Relaxed crystal structures

Hg3SiO2F6 (P-3m1), relaxed in HSE06+D3:
{"group": "P-3m1", "cell": {"a": 6.784, "c": 4.703}, "sites": [["Hg", "3e", 0.5, 0, 0], ["Si", "1b", 0, 0, 0.5], ["O", "2d", "1/3", "2/3", 0.1102], ["F", "6i", 0.1185, 0.8815, 0.7048]]}

CaSiF6 (R-3), relaxed in HSE06+D3:
{"group": "R-3", "cell": {"a": 5.174, "c": 13.699}, "sites": [["Si", "3a", 0, 0, 0], ["Ca", "3b", 0, 0, 0.5], ["F", "18f", 0.2529, 0.2775, 0.0712]]}

ZnSiF6 (R-3), relaxed in HSE06+D3:
{"group": "R-3", "cell": {"a": 4.894, "c": 12.889}, "sites": [["Si", "3a", 0, 0, 0], ["Zn", "3b", 0, 0, 0.5], ["F", "18f", 0.2612, 0.2982, 0.0755]]}

PbSiF6 (R-3m), relaxed in HSE06+D3:
{"group": "R-3m", "cell": {"a": 7.044, "c": 6.726}, "sites": [["Si", "3a", 0, 0, 0], ["Pb", "3b", 0, 0, 0.5], ["F", "18h", 0.1116, 0.8884, 0.1485]]}

PbSiF8 (C2/m), relaxed in HSE06+D3:
{"group": "C2/m", "cell": {"a": 9.779, "b": 5.505, "c": 4.906, "beta": 92.07}, "sites": [["Pb", "2a", 0, 0, 0], ["Si", "2d", 0, 0.5, 0.5], ["F", "4i", 0.1756, 0, 0.8367], ["F", "4i", 0.3637, 0, 0.3069], ["F", "8j", 0.0706, 0.2752, 0.2971]]}

Bi2Zn5Si4F36 (P-3), relaxed in HSE06+D3:
{"group": "P-3", "cell": {"a": 4.97, "c": 26.578}, "sites": [["Zn", "1a", 0, 0, 0], ["Si", "2d", "1/3", "2/3", 0.0801], ["Zn", "2d", "2/3", "1/3", 0.1602], ["Si", "2c", 0, 0, 0.2402], ["Zn", "2d", "1/3", "2/3", 0.32], ["Bi", "2d", "2/3", "1/3", 0.4159], ["F", "6g", 0.0817, 0.3688, 0.0436], ["F", "6g", 0.5849, 0.9646, 0.1166], ["F", "6g", 0.7473, 0.7027, 0.2036], ["F", "6g", 0.2541, 0.2975, 0.2766], ["F", "6g", 0.3683, 0.0117, 0.3652], ["F", "6g", 1.0037, 0.6752, 0.4523]]}

Bi2Hg5Si4F36 (P-3), relaxed in HSE06+D3:
{"group": "P-3", "cell": {"a": 5.096, "c": 28.094}, "sites": [["Hg", "1a", 0, 0, 0], ["Si", "2d", "1/3", "2/3", 0.0811], ["Hg", "2d", "2/3", "1/3", 0.1622], ["Si", "2c", 0, 0, 0.2428], ["Hg", "2d", "1/3", "2/3", 0.3229], ["Bi", "2d", "2/3", "1/3", 0.4216], ["F", "6g", 0.0585, 0.3996, 0.0464], ["F", "6g", 0.6081, 0.9339, 0.1157], ["F", "6g", 0.7233, 0.7349, 0.2082], ["F", "6g", 0.2775, 0.2642, 0.2774], ["F", "6g", 0.3621, 0.0321, 0.3735], ["F", "6g", 0.0014, 0.6651, 0.4555]]}

PbHg3Si2F18 (P-3), relaxed in HSE06+D3:
{"group": "P-3", "cell": {"a": 5.121, "c": 14.437}, "sites": [["Pb", "1a", 0, 0, 0], ["Hg", "2d", "1/3", "2/3", 0.1888], ["Si", "2d", "2/3", "1/3", 0.3436], ["Hg", "1b", 0, 0, 0.5], ["F", "6g", 0.3212, 0.3213, 0.086], ["F", "6g", 0.3905, 0.07, 0.2764], ["F", "6g", 0.9416, 0.5983, 0.411]]}

Bi2Hg5Si4F36 (P-3), relaxed in r2SCAN:
{"group": "P-3", "cell": {"a": 5.069, "c": 28.098}, "sites": [["Hg", "1a", 0, 0, 0], ["Si", "2d", "1/3", "2/3", 0.081], ["Hg", "2d", "2/3", "1/3", 0.1621], ["Si", "2c", 0, 0, 0.2425], ["Hg", "2d", "1/3", "2/3", 0.3223], ["Bi", "2d", "2/3", "1/3", 0.4218], ["F", "6g", 0.0521, 0.4016, 0.0463], ["F", "6g", 0.6144, 0.932, 0.1157], ["F", "6g", 0.7166, 0.7374, 0.2078], ["F", "6g", 0.2841, 0.2615, 0.2772], ["F", "6g", 0.3556, 0.0302, 0.3733], ["F", "6g", 0.007, 0.6694, 0.456]]}

Bi2Hg5Si4F36 (R-3), relaxed in HSE06+D3:
{"group": "R-3", "cell": {"a": 5.098, "c": 84.278}, "sites": [["Hg", "3a", 0, 0, 0], ["Si", "6c", 0, 0, 0.3604], ["Hg", "6c", 0, 0, 0.7207], ["Si", "6c", 0, 0, 0.0809], ["Hg", "6c", 0, 0, 0.4409], ["Bi", "6c", 0, 0, 0.8072], ["F", "18f", 0.0586, 0.3996, 0.0155], ["F", "18f", 0.608, 0.9339, 0.0386], ["F", "18f", 0.7233, 0.735, 0.0694], ["F", "18f", 0.2774, 0.2641, 0.0924], ["F", "18f", 0.3625, 0.0318, 0.1245], ["F", "18f", -0.0001, 0.6665, 0.1518]]}
